Relaxed surfaces of BiIrO4 (P21/c)

Miller indices refer to the conventional cell with roughly a = 7.6 Å, b = 5.5 Å, c = 7.5 Å, beta = 99.4°. A slab's termination, or an adsorbate's site, needn't be the most stable one. Unless it was free, the lattice is the bulk crystal's, which may come from another functional.

A (100) slab with O added as an adsorbate (16 Bi, 16 Ir and 65 O atoms, net moment 0.3 μB), relaxed in r2SCAN with the first 48 atoms held:
97
Lattice="5.4655 7.4547 0 -5.4655 7.4547 0 0 0 27.633" pbc="T T F"
O -0.306 4.881 6.012
O -2.426 8.608 6.012
O 3.04 8.608 6.012
O -0.306 12.336 6.012
Bi 1.271 2.461 6.424
Bi -4.002 6.188 6.424
Bi 1.463 6.188 6.424
Bi 1.271 9.915 6.424
O 0.163 0.499 6.723
O -2.895 4.226 6.723
O 2.57 4.226 6.723
O 0.163 7.953 6.723
Ir -1.258 4.701 7.632
Ir -1.474 8.428 7.632
Ir 3.991 8.428 7.632
Ir -1.258 12.155 7.632
O -0.654 2.811 7.662
O -2.078 6.538 7.663
O 3.388 6.538 7.663
O -0.654 10.265 7.662
O 0.536 5.412 8.335
O -3.268 9.139 8.335
O 2.198 9.139 8.335
O 0.536 12.867 8.335
O -0.536 0.755 9.339
O -2.195 4.482 9.339
O 3.27 4.482 9.339
O -0.536 8.209 9.339
O 0.728 3.287 10.053
Ir 1.483 5.127 10.054
O -3.46 7.014 10.053
O 2.005 7.014 10.053
Ir -4.215 8.855 10.054
Ir 1.251 8.855 10.054
O 0.728 10.741 10.053
Ir 1.483 12.582 10.054
O -0.066 5.509 11.13
O -2.666 9.237 11.13
O 2.8 9.237 11.13
O -0.066 12.964 11.13
Bi -1.222 3.544 11.306
Bi -1.51 7.272 11.306
Bi 3.955 7.272 11.306
Bi -1.222 10.999 11.306
O 0.216 1.254 11.717
O -2.948 4.981 11.717
O 2.517 4.981 11.717
O 0.216 8.709 11.717
O -0.268 3.742 13.442
O -2.541 7.453 13.424
O 2.944 7.469 13.421
O -0.234 11.203 13.389
Bi 1.481 5.162 13.818
Bi -4.269 8.892 13.844
Bi 1.217 8.892 13.833
Bi 1.498 12.625 13.828
O 0.044 6.929 13.988
O -2.827 10.657 13.984
O 2.634 10.658 14.049
O 0.053 14.383 14.022
O -0.757 9.158 15.043
O -0.762 1.705 15.105
Ir -1.284 3.602 15.125
O -2.044 5.437 15.135
O 3.437 5.428 15.084
Ir -1.496 7.312 15.077
Ir 3.966 7.316 15.093
Ir -1.27 11.05 15.051
O 0.541 11.688 15.724
O 0.52 4.259 15.792
O -3.276 7.909 15.81
O 2.177 7.96 15.797
O -2.237 10.725 16.749
O -0.527 7.028 16.79
O 4.905 7.042 16.817
O -2.241 3.349 16.903
O 0.711 2.176 17.394
O 0.571 9.612 17.397
Ir 1.503 4.024 17.467
O 2.083 5.926 17.506
Ir -4.211 7.714 17.517
Ir 1.243 7.769 17.51
Ir 1.348 11.454 17.482
O -3.459 5.874 17.626
O -0.369 11.94 18.259
O -0.107 4.467 18.399
O -2.586 8.186 18.437
O 2.869 8.256 18.427
Bi -1.132 2.461 18.649
Bi -1.418 6.234 18.717
Bi -1.311 9.964 18.712
Bi 3.961 6.272 18.754
O 2.428 3.813 19.112
O -5.215 7.648 19.121
O 0.328 7.605 19.139
O 1.807 11.173 19.342
O -2.374 4.047 19.743

A (100) slab (16 Bi, 16 Ir and 64 O atoms), relaxed in r2SCAN with the first 48 atoms held:
96
Lattice="5.4655 7.4547 0 -5.4655 7.4547 0 0 0 27.633" pbc="T T F"
O -0.306 4.881 6.012
O -2.426 8.608 6.012
O 3.04 8.608 6.012
O -0.306 12.336 6.012
Bi 1.271 2.461 6.424
Bi -4.002 6.188 6.424
Bi 1.463 6.188 6.424
Bi 1.271 9.915 6.424
O 0.163 0.499 6.723
O -2.895 4.226 6.723
O 2.57 4.226 6.723
O 0.163 7.953 6.723
Ir -1.258 4.701 7.632
Ir -1.474 8.428 7.632
Ir 3.991 8.428 7.632
Ir -1.258 12.155 7.632
O -0.654 2.811 7.662
O -2.078 6.538 7.663
O 3.388 6.538 7.663
O -0.654 10.265 7.662
O 0.536 5.412 8.335
O -3.268 9.139 8.335
O 2.198 9.139 8.335
O 0.536 12.867 8.335
O -0.536 0.755 9.339
O -2.195 4.482 9.339
O 3.27 4.482 9.339
O -0.536 8.209 9.339
O 0.728 3.287 10.053
Ir 1.483 5.127 10.054
O -3.46 7.014 10.053
O 2.005 7.014 10.053
Ir -4.215 8.855 10.054
Ir 1.251 8.855 10.054
O 0.728 10.741 10.053
Ir 1.483 12.582 10.054
O -0.066 5.509 11.13
O -2.666 9.237 11.13
O 2.8 9.237 11.13
O -0.066 12.964 11.13
Bi -1.222 3.544 11.306
Bi -1.51 7.272 11.306
Bi 3.955 7.272 11.306
Bi -1.222 10.999 11.306
O 0.216 1.254 11.717
O -2.948 4.981 11.717
O 2.517 4.981 11.717
O 0.216 8.709 11.717
O -0.225 3.73 13.419
O -2.525 7.46 13.418
O 2.94 7.46 13.418
O -0.225 11.185 13.419
Bi 1.502 5.167 13.825
Bi -4.251 8.893 13.831
Bi 1.214 8.893 13.831
Bi 1.502 12.622 13.825
O 0.057 6.931 14.006
O -2.81 10.658 14.008
O 2.655 10.658 14.009
O 0.057 14.386 14.006
O -0.739 1.7 15.084
Ir -1.259 3.587 15.082
O -2.014 5.429 15.083
O 3.451 5.429 15.083
Ir -1.492 7.315 15.081
Ir 3.973 7.315 15.081
O -0.738 9.155 15.085
Ir -1.259 11.042 15.083
O 0.528 4.235 15.795
O -3.28 7.96 15.796
O 2.185 7.961 15.796
O 0.528 11.69 15.796
O -2.206 3.307 16.801
O -0.545 7.032 16.802
O 4.92 7.032 16.801
O -2.206 10.762 16.802
O 0.646 2.18 17.472
Ir 1.464 4.017 17.503
O -3.398 5.907 17.475
O 2.067 5.906 17.474
Ir -4.216 7.744 17.503
Ir 1.249 7.744 17.504
O 0.646 9.634 17.474
Ir 1.464 11.471 17.503
O -0.174 4.491 18.412
O -2.578 8.22 18.412
O 2.887 8.22 18.412
O -0.173 11.946 18.413
Bi -1.281 2.531 18.713
Bi -1.473 6.257 18.711
Bi 3.994 6.258 18.711
Bi -1.281 9.986 18.714
O 2.415 3.836 19.125
O -5.168 7.564 19.124
O 0.299 7.564 19.124
O 2.417 11.292 19.124

A (100) slab with O2H added as an adsorbate (16 Bi, 1 H, 16 Ir and 66 O atoms, net moment 0.3 μB), relaxed in r2SCAN with the first 48 atoms held:
99
Lattice="5.4655 7.4547 0 -5.4655 7.4547 0 0 0 27.633" pbc="T T F"
O -0.306 4.881 6.012
O -2.426 8.608 6.012
O 3.04 8.608 6.012
O -0.306 12.336 6.012
Bi 1.271 2.461 6.424
Bi -4.002 6.188 6.424
Bi 1.463 6.188 6.424
Bi 1.271 9.915 6.424
O 0.163 0.499 6.723
O -2.895 4.226 6.723
O 2.57 4.226 6.723
O 0.163 7.953 6.723
Ir -1.258 4.701 7.632
Ir -1.474 8.428 7.632
Ir 3.991 8.428 7.632
Ir -1.258 12.155 7.632
O -0.654 2.811 7.662
O -2.078 6.538 7.663
O 3.388 6.538 7.663
O -0.654 10.265 7.662
O 0.536 5.412 8.335
O -3.268 9.139 8.335
O 2.198 9.139 8.335
O 0.536 12.867 8.335
O -0.536 0.755 9.339
O -2.195 4.482 9.339
O 3.27 4.482 9.339
O -0.536 8.209 9.339
O 0.728 3.287 10.053
Ir 1.483 5.127 10.054
O -3.46 7.014 10.053
O 2.005 7.014 10.053
Ir -4.215 8.855 10.054
Ir 1.251 8.855 10.054
O 0.728 10.741 10.053
Ir 1.483 12.582 10.054
O -0.066 5.509 11.13
O -2.666 9.237 11.13
O 2.8 9.237 11.13
O -0.066 12.964 11.13
Bi -1.222 3.544 11.306
Bi -1.51 7.272 11.306
Bi 3.955 7.272 11.306
Bi -1.222 10.999 11.306
O 0.216 1.254 11.717
O -2.948 4.981 11.717
O 2.517 4.981 11.717
O 0.216 8.709 11.717
O -0.206 3.734 13.422
O -2.52 7.452 13.401
O 2.953 7.452 13.421
O -0.228 11.198 13.424
Bi 1.515 5.165 13.833
Bi -4.241 8.889 13.825
Bi 1.231 8.896 13.824
Bi 1.506 12.621 13.832
O 0.077 6.934 13.963
O -2.803 10.655 14.013
O 2.675 10.662 14
O 0.065 14.384 14.028
O -0.729 1.7 15.086
Ir -1.248 3.588 15.082
O -1.993 5.427 15.078
O 3.461 5.43 15.1
Ir -1.461 7.314 15.057
Ir 3.974 7.321 15.091
O -0.718 9.157 15.063
Ir -1.26 11.037 15.096
O 0.533 4.234 15.813
O -3.258 7.945 15.767
O 2.211 7.961 15.8
O 0.527 11.658 15.799
O -0.469 7.039 16.712
O -2.2 3.298 16.792
O 4.929 7.047 16.822
O -2.193 10.75 16.815
O -3.421 5.889 17.443
O 0.671 2.158 17.469
Ir 1.474 4.001 17.526
O 2.071 5.888 17.482
Ir -4.183 7.73 17.474
Ir 1.227 7.711 17.505
O 0.653 9.605 17.515
Ir 1.47 11.457 17.505
O -2.507 8.174 18.303
O 2.866 8.195 18.431
O -0.154 11.913 18.434
O -0.144 4.44 18.485
Bi -1.286 2.508 18.716
Bi 4.027 6.261 18.715
Bi -1.538 6.191 18.767
Bi -1.269 9.948 18.775
O 2.438 3.804 19.136
O -5.082 7.536 19.148
O 0.254 7.474 19.11
O 2.522 11.37 19.103
H -3.766 7.694 20.493
O -2.427 6.417 20.791
O -2.914 7.715 20.991

A (012) slab (16 Bi, 16 Ir and 64 O atoms), relaxed in r2SCAN:
96
Lattice="7.541 0 0 1.2253 13.1741 0 0 0 26.4819" pbc="T T F"
O 4.992 10.323 7.241
O 2.668 12.032 7.373
O 2.437 2.042 7.686
O 5.072 1.059 7.845
O 0.538 4.422 7.933
O 6.389 8.083 7.96
O 2.254 6.684 8.209
Ir 4.788 8.991 8.347
Ir 4.004 2.513 8.448
Bi 6.127 12.191 8.486
Bi 5.879 5.505 8.623
Bi 0.274 2.294 8.663
O 3.422 4.37 8.722
Bi 0.971 8.573 8.689
O 8.126 10.813 8.713
O 3.01 9.76 8.858
O 5.776 3.333 9.025
Ir 2.346 11.598 9.049
Ir 1.749 5.233 9.205
O 0.258 0.086 9.529
O 4.131 12.399 9.603
O 7.649 6.231 9.688
O 4.401 7.792 9.659
O 1.255 3.49 10.236
O 3.7 2.006 10.253
O 6.402 12.645 10.612
O 5.225 5.51 10.703
O 0.826 8.629 10.818
O 2.425 6.069 10.874
O 2.143 11.152 11.021
Ir 3.484 0.334 11.24
Ir 4.1 7.012 11.327
O 6.968 2.064 11.368
Bi 5.135 3.354 11.701
Bi 5.505 10.076 11.723
Bi 8.39 13.027 11.664
O 1.776 1.051 11.823
Bi 7.752 6.691 11.932
O 5.786 7.838 12.049
Ir 1.06 2.874 12.132
O 3.457 8.805 12.053
Ir 1.736 9.714 12.232
O 4.528 1.264 12.548
O 4.472 11.996 12.46
O 7.378 4.387 12.562
O 7.538 10.662 12.561
O 2.734 3.696 12.702
O 3.946 6.222 13.106
O 1.139 8.242 13.378
O 2.347 10.769 13.784
O 6.87 0.029 13.938
O 5.085 3.803 13.926
O 5.245 10.08 13.924
O 0.61 2.472 14.026
Ir 3.346 4.752 14.253
O 1.625 5.661 14.433
O 6.837 6.629 14.437
Ir 4.021 11.592 14.354
Bi 4.873 7.775 14.552
O 2.081 0.241 14.666
Bi 4.233 1.44 14.823
Bi 7.118 4.39 14.764
Bi 7.49 11.113 14.786
O 5.654 12.402 15.124
Ir 0.372 0.959 15.246
Ir 0.982 7.455 15.159
O 2.939 3.314 15.465
O 2.658 8.396 15.613
O 4.257 5.837 15.666
O 7.399 8.959 15.782
O 6.221 1.822 15.873
O 3.827 10.972 16.249
O 1.382 12.461 16.233
O 0.68 6.679 16.829
O 4.977 8.229 16.797
O 0.95 2.071 16.883
O 3.598 1.211 16.959
Ir 3.337 9.231 17.28
Ir 2.736 2.872 17.438
O 6.854 11.132 17.461
O 2.073 4.71 17.624
O 4.497 3.656 17.773
Bi 4.112 5.895 17.795
O 1.665 10.093 17.766
Bi 4.813 12.171 17.816
Bi 6.744 8.963 17.864
Bi 6.496 2.273 17.999
Ir 8.627 11.95 18.039
Ir 7.834 5.476 18.136
O 2.833 7.78 18.279
O 6.235 6.38 18.532
O 4.554 10.041 18.549
O 6.336 0.23 18.642
O 2.655 12.42 18.799
O 2.413 2.439 19.113
O 7.632 4.135 19.233

A (001) slab (8 Bi, 8 Ir and 32 O atoms), relaxed in r2SCAN:
48
Lattice="5.4655 0 0 0 7.541 0 0 0 28.4066" pbc="T T F"
O 0.922 3.182 7.338
Bi 4.34 2.143 7.714
O 2.781 6.838 7.794
O 5.218 0.097 8.242
O 3.32 4.194 8.414
Ir 4.212 5.964 8.545
Ir 1.535 3.543 9.039
O 0.488 5.273 9.038
O 2.604 1.891 9.176
O 5.392 2.471 9.554
Bi 1.475 7.43 9.579
O 3.307 5.933 10.257
O 1.882 3.766 10.943
Bi 3.97 2.622 11.373
O 0.066 7.481 11.381
O 2.955 0.578 11.816
O 4.977 4.774 12.034
Ir 3.992 6.462 11.994
Ir 1.261 4.13 12.751
O 2.236 5.826 12.79
O 0.196 2.46 12.862
Bi 1.238 0.429 13.325
O 2.785 3.093 13.298
O 4.745 6.806 13.796
O 0.721 4.41 14.611
O 2.681 0.583 15.109
Bi 4.228 3.247 15.082
O 5.27 1.216 15.545
O 3.23 5.391 15.616
Ir 4.205 7.087 15.655
Ir 1.474 4.755 16.413
O 0.489 6.443 16.373
O 2.511 3.098 16.591
Bi 1.496 1.053 17.033
O 5.4 3.736 17.026
O 3.584 7.45 17.464
O 2.159 5.284 18.15
Bi 3.991 3.787 18.828
O 0.075 1.204 18.852
O 2.863 1.785 19.231
Ir 3.931 0.132 19.367
O 4.978 5.944 19.368
Ir 1.254 5.253 19.862
O 2.147 7.023 19.993
O 0.249 3.579 20.164
O 2.685 4.378 20.613
Bi 1.126 1.532 20.692
O 4.545 0.494 21.069

A (12-1) slab (20 Bi, 20 Ir and 80 O atoms), relaxed in r2SCAN:
120
Lattice="9.6932 0 0 0.1334 12.6796 0 0 0 26.9878" pbc="T T F"
O 6.021 2.688 6.212
O 8.045 7.174 6.465
O 3.899 3.819 7.308
O 1.241 0.643 7.506
Ir 4.972 2.381 7.547
Bi 0.037 2.249 7.849
O 5.94 0.848 8.081
Ir 8.138 7.585 8.104
O 8.977 4.568 8.27
Bi 2.265 8.535 8.305
O 1.901 5.744 8.533
O 8.88 9.235 8.48
O 3.905 9.772 8.48
Bi 2.774 12.188 8.635
O 6.501 10.901 8.747
O 1.337 10.571 8.75
O 3.901 2.034 9.083
Bi 3.944 5.327 9.122
Ir 7.206 12.521 9.146
O 6.686 7.395 9.198
O 8.378 1.549 9.416
O 1.273 3.266 9.416
Ir 0.413 5.144 9.578
O 9.178 6.866 9.587
O 3.515 7.362 9.879
O 8.692 11.671 10.002
Ir 9.698 10.019 10.119
Bi 5.193 9.684 10.176
O 1.768 0.633 10.272
O 1.287 8.518 10.263
Ir 2.72 2.35 10.545
Bi 7.041 3.039 10.619
O 4.31 11.635 10.558
O 6.438 0.721 10.765
O 3.609 4.126 10.911
O 8.662 4.616 10.938
O 5.84 5.472 11.13
O 1.347 5.832 11.216
Bi 7.561 6.843 11.367
O 8.479 9.255 11.396
O 0.965 11.02 11.439
Ir 2.399 7.502 11.521
Bi 9.633 0.426 11.552
O 3.979 1.52 11.806
O 3.496 9.07 11.931
O 1.495 2.507 12.003
O 6.333 10.974 11.979
Ir 5.239 12.596 11.972
O 8.187 2.223 12.293
Ir 4.703 4.85 12.546
O 5.909 3.285 12.623
O 3.603 6.464 12.622
O 6.461 8.329 12.634
Bi 0.171 4.36 12.879
O 8.844 6.38 13.132
O 1.39 8.172 13.102
Ir 7.559 9.9 13.062
Bi 2.239 10.469 13.147
O 3.952 12.001 13.329
O 8.593 11.503 13.412
O 0.977 0.211 13.643
O 6.029 0.709 13.561
Bi 2.69 1.742 13.825
O 5.778 5.832 13.841
Ir 7.063 2.312 13.91
O 3.539 4.04 13.87
Bi 4.758 7.852 14.093
O 8.162 3.883 14.339
O 8.713 8.927 14.349
O 1.326 5.748 14.35
Ir 0.226 7.362 14.426
O 6.435 9.988 14.679
O 8.289 1.237 14.993
O 1.433 3.142 15.041
O 3.434 9.705 14.969
Ir 9.517 12.295 15.001
O 0.949 10.692 15.166
Bi 4.989 11.786 15.421
O 3.964 1.192 15.534
Ir 2.53 4.71 15.451
O 6.144 2.957 15.577
Bi 7.061 5.369 15.606
O 3.582 6.379 15.756
O 8.782 6.739 15.842
O 5.96 7.596 16.034
O 1.32 8.085 16.061
O 8.184 11.491 16.207
O 0.619 0.577 16.414
Bi 7.58 9.173 16.353
Ir 2.209 9.862 16.427
O 3.642 3.694 16.709
O 3.16 11.579 16.7
Bi 9.429 2.528 16.797
Ir 4.924 2.192 16.854
O 5.93 0.541 16.971
O 1.414 4.85 17.093
O 5.445 5.346 17.386
Ir 4.516 7.068 17.394
O 3.656 8.946 17.556
O 6.244 10.663 17.556
O 7.937 4.816 17.774
Ir 7.549 12.37 17.827
Bi 0.984 6.885 17.85
O 1.027 10.177 17.888
O 8.122 1.31 18.225
O 3.591 1.641 18.223
Bi 2.155 0.024 18.337
O 3.028 6.468 18.44
O 1.023 2.441 18.492
O 5.743 2.977 18.492
Bi 2.664 3.677 18.667
O 5.645 7.645 18.702
Ir 6.485 4.626 18.869
O 8.681 11.364 18.892
Bi 4.891 9.963 19.123
Ir 9.651 9.831 19.426
O 3.687 11.569 19.466
O 1.031 8.393 19.664
O 6.58 5.037 20.508
O 8.605 9.524 20.763

A (221) slab (20 Bi, 20 Ir and 80 O atoms), relaxed in r2SCAN:
120
Lattice="9.3133 0 0 -1.2231 15.8325 0 0 0 24.8552" pbc="T T F"
O 7.041 13.142 6.111
O 3.877 15.503 7.259
O 0.802 4.884 7.708
Ir 6.916 13.074 7.789
Bi 2.951 4.778 8.004
Bi -0.161 6.854 8.004
O 3.842 12.333 7.999
O 1.67 14.384 8.064
O 0.255 1.026 8.19
O 5.254 5.497 8.175
O 2.725 6.904 8.185
Ir 3.641 14.153 8.325
O -0.566 9.298 8.376
Bi 2.317 0.952 8.504
O 6.784 7.647 8.46
Ir 6.899 9.563 8.574
O 7.494 11.518 8.597
Bi 8.817 3.249 8.665
O 5.074 9.975 8.734
O 5.653 14.163 8.652
O 6.163 2.553 8.754
O 1.64 11.22 9.017
O 7.933 5.434 9.133
Ir 3.394 10.692 9.131
O 7.972 13.849 9.334
O 1.612 2.925 9.452
Ir 6.163 6.15 9.59
O 0.733 7.302 9.919
Bi 0.821 13.443 9.853
Bi 6.971 15.808 9.922
O 2.859 5.17 10.097
Ir 2.757 7.203 10.108
O 2.707 9.144 10.129
O 3.18 14.304 10.127
O 0.623 15.709 10.247
O 4.654 7.246 10.33
O 3.936 2.53 10.416
O 7.266 9.788 10.425
Ir 5.854 2.599 10.542
Bi 0.325 9.802 10.467
O 5.956 0.635 10.649
O 7.891 2.649 10.696
O 5.705 4.563 10.681
O 3.989 11.584 10.708
Ir 2.429 3.529 11.182
Bi 6.616 12.207 11.177
O 6.987 6.801 11.337
O -0.553 11.705 11.374
O 0.716 4.305 11.574
O 5.995 14.356 11.558
Ir 4.088 14.992 11.763
Bi -0.112 6.452 11.944
O 9.185 0.25 11.97
O 2.223 7.179 12.073
Bi 5.943 8.617 12.11
O 0.589 13.96 12.096
Ir 1.861 0.103 12.217
O 1.837 2.031 12.251
O -0.345 8.697 12.33
O 1.741 11.391 12.373
O 3.748 0.066 12.473
O 5.835 2.76 12.516
O 3.652 9.426 12.596
Ir 3.629 11.354 12.63
Bi 8.86 2.84 12.737
O 3.266 4.278 12.774
O 3.677 13.329 12.75
Bi 5.602 5.005 12.903
O 5.618 11.207 12.877
Ir 0.178 12.298 13.083
O 4.774 7.152 13.273
O 7.585 12.934 13.289
O 7.815 4.656 13.51
O 4.819 15.584 13.473
Ir 3.06 7.928 13.665
Bi 6.964 15.082 13.67
O 0.277 15.705 14.139
O -0.215 6.894 14.166
O 6.911 8.808 14.151
O -0.467 10.822 14.198
Ir -0.365 8.858 14.305
Bi 5.164 1.656 14.38
O 7.536 1.669 14.422
O 1.554 8.927 14.431
O 0.835 4.211 14.516
O 3.642 11.58 14.6
O 2.783 2.314 14.718
Ir 2.732 4.254 14.739
O 2.63 6.288 14.75
O 1.086 12.987 14.72
O 4.757 4.155 14.928
Bi 6.608 11.482 14.925
Bi 3.444 13.847 14.993
Ir 8.639 5.308 15.257
O 3.878 8.532 15.396
O 5.608 13.44 15.513
Ir 2.095 0.765 15.716
O 6.87 6.023 15.714
O 3.849 0.236 15.83
O 0.415 1.482 16.113
O -0.674 8.904 16.093
Bi 5.986 8.208 16.182
O 7.926 13.127 16.195
O 6.085 15.772 16.249
Ir 7.904 1.894 16.273
Bi 3.173 10.506 16.343
O 8.018 3.81 16.386
O 6.056 2.159 16.47
Ir 0.625 13.136 16.522
O 2.764 4.553 16.662
O 0.235 5.96 16.672
O 5.235 10.432 16.656
Bi 5.651 4.602 16.843
Bi 2.539 6.68 16.843
O 2.597 12.905 16.782
O 0.424 14.957 16.848
O 4.688 6.573 17.139
Ir 6.664 14.215 17.057
O 0.389 11.787 17.588
O 6.539 14.147 18.736

A (11-1) slab (12 Bi, 12 Ir and 48 O atoms, net moment 0.8 μB), relaxed in r2SCAN with the first 26 atoms held:
72
Lattice="9.2436 0 0 -4.2312 8.2967 0 0 0 26.2073" pbc="T T F"
O 1.736 6.097 11.074
O 4.475 6.969 11.182
Ir -2.847 7.187 11.626
O 2 3.381 11.85
O 6.548 3.425 11.939
Bi 4.266 3.33 12.13
O -0.444 4.713 12.053
Bi 7.758 0.575 12.155
O -1.006 7.488 12.233
O 5.476 0.479 12.347
O 0.781 0.523 12.436
Ir 1.396 5.015 12.66
O 3.318 5.232 13.104
O 6.057 6.104 13.212
O 3.531 1.769 13.694
Ir 0.043 8.233 13.743
Bi -1.795 4.2 13.891
O 0.84 6.463 13.939
O 7.905 1.918 13.998
O 0.888 3.939 14.24
Bi 1.344 1.657 14.346
O 3.721 7.69 14.298
O 5.261 4.089 14.543
Ir 4.518 5.921 14.495
O -1.495 8.05 15.025
O 5.475 0.625 15.134
O 5.288 3.041 7.108
O 0.407 7.33 7.087
O -1.517 5.722 7.897
Ir 0.256 5.83 8.037
Bi -2.937 7.617 7.996
Bi 7.257 1.328 8.124
O 0.102 1.292 8.212
O 2.738 3.112 8.153
O 4.609 6.562 8.33
O 2.004 5.794 8.533
Ir 4.488 3.198 8.627
O 6.623 3.104 9.185
O 0.02 4.215 9.259
O 2.594 8.211 9.738
Bi 1.315 2.4 9.811
Ir 3.325 6.283 9.782
O -2.356 8.249 9.968
O 4.141 4.506 10.057
O 4.171 2.046 10.203
O -2.297 5.684 10.508
Bi 0.341 7.954 10.466
Ir -1.493 3.969 10.566
O -0.692 2.219 10.747
Ir 7.385 0.847 15.551
O -1.165 5.345 15.699
O 3.386 5.301 15.966
O 5.554 6.591 16.022
O -0.02 1.099 16.103
Bi 4.493 2.696 16.108
O 1.983 2.584 16.446
Bi 1.031 4.874 16.373
O 6.677 2.454 16.541
Ir -1.833 6.879 16.593
O 2.948 8.048 17.178
O -0.039 6.83 17.405
O -0.117 3.404 17.603
O 1.815 0.069 17.652
Ir 0.867 1.671 17.794
O 4.844 3.882 17.893
Bi 4.368 5.998 17.86
O -2.337 5.65 18.081
Ir 1.387 7.781 18.151
O 2.068 5.961 18.254
Bi 7.075 3.566 18.397
O 5.299 0.715 19.287
O 0.668 1.814 19.489

A (11-3) slab (20 Bi, 20 Ir and 80 O atoms), relaxed in r2SCAN:
120
Lattice="9.3133 0 0 1.301 14.5517 0 0 0 27.0752" pbc="T T F"
O 3.333 14.099 7.599
O 1.043 7.495 7.705
Ir 4.939 14.236 8.43
O 3.244 1.568 8.58
Bi 1.031 1.981 8.566
O 5.449 9.95 8.677
Bi 1.934 12.409 8.693
O 7.807 4.386 8.839
O 9.001 12.533 8.806
O 6.74 14.421 8.936
Ir 1.421 8.433 9.085
O 7.627 1.822 9.184
O 3.278 8.307 9.182
Ir 8.62 14.467 9.178
O 10.574 14.466 9.244
O 8.757 8.743 9.272
O 4.635 12.551 9.261
O 1.373 4 9.413
O 5.692 7.225 9.361
O 5.299 3.267 9.509
Bi 7.777 6.739 9.549
O 1.43 10.33 9.552
Bi 7.684 10.7 9.562
Ir 4.889 8.896 10.028
Ir 7.063 3.418 10.182
Bi 4.231 5.628 10.638
O 1.234 1.826 10.71
Bi 4.263 1.784 10.771
O 6.576 9.259 10.878
O 2.483 12.508 10.884
O 6.399 5.125 10.977
O 4.047 10.407 11.014
O 1.542 8.357 11.1
O 8.612 14.072 11.075
O 6.461 12.186 11.2
Ir 4.525 12.293 11.187
Ir 1.272 3.732 11.276
O 3.25 3.574 11.44
O 8.639 3.752 11.368
O 8.707 11.026 11.49
O 1.697 5.623 11.564
O 8.451 6.846 11.629
O 4.413 7.717 11.58
O 4.496 14.157 11.621
O 6.339 2.247 11.662
Bi 0.252 0.022 11.791
Bi 1.598 10.525 11.799
Ir 8.027 12.711 12.35
Ir 0.907 7.131 12.473
O 4.367 5.6 12.884
Bi 7.424 5.319 13.038
O 9.825 12.891 13.042
Bi 7.241 9.361 13.1
O 1.297 3.191 13.202
O 4.564 12.092 13.183
O 7.235 14.281 13.235
O 9.467 8.768 13.311
O 8.355 1.423 13.412
O 4.425 1.828 13.389
Ir 6.41 1.644 13.526
Ir 4.416 7.441 13.51
O 6.401 7.257 13.647
O 2.471 7.663 13.623
O 1.358 0.317 13.724
O 9.528 5.895 13.833
O 4.892 9.356 13.8
O 7.564 11.545 13.853
Bi 4.886 14.276 13.936
Bi 3.401 3.767 13.997
O 2.302 10.748 13.993
O 6.458 3.486 14.151
Ir 0.605 1.954 14.563
Ir 4.1 10.926 14.685
Bi 1.261 9.063 15.243
Bi 1.216 13.111 15.236
O 2.374 2.239 15.406
O 4.487 6.838 15.373
O 7.631 9.48 15.415
O 6.414 1.369 15.457
O 9.128 3.463 15.47
O 3.42 12.612 15.544
O 7.576 5.511 15.596
O 2.187 5.333 15.667
Ir 9.554 5.353 15.759
Ir 7.602 11.343 15.849
O 5.665 11.453 15.835
O 9.283 0.727 15.935
O 3.515 9.566 15.96
O 8.079 13.23 16.021
O 4.427 3.96 16.059
O 9.644 11.129 16.152
O 5.549 14.382 16.159
Bi 6.563 7.302 16.265
O 9.592 7.259 16.325
Bi 6.596 3.458 16.397
Ir 3.762 5.668 16.854
Ir 5.937 0.188 17.008
Bi 3.051 2.348 17.486
O 5.526 5.819 17.527
Bi 4.44 12.94 17.474
O 1.389 13.306 17.483
O 9.454 5.085 17.622
O 5.137 1.861 17.676
O 2.069 0.346 17.768
O 3.198 7.263 17.85
O 1.553 9.171 17.791
O 7.491 11.086 17.775
O 7.549 0.77 17.854
Ir 3.507 9.171 17.857
Ir 0.092 0.651 17.951
O 5.387 9.216 18.098
O 3.017 4.7 18.196
O 3.127 11.104 18.23
Bi 10.194 11.229 18.343
O 6.675 13.686 18.358
Bi 9.796 7.105 18.469
O 7.582 7.518 18.455
Ir 7.188 9.401 18.605
O 0.466 1.594 19.329
O 8.793 9.539 19.437
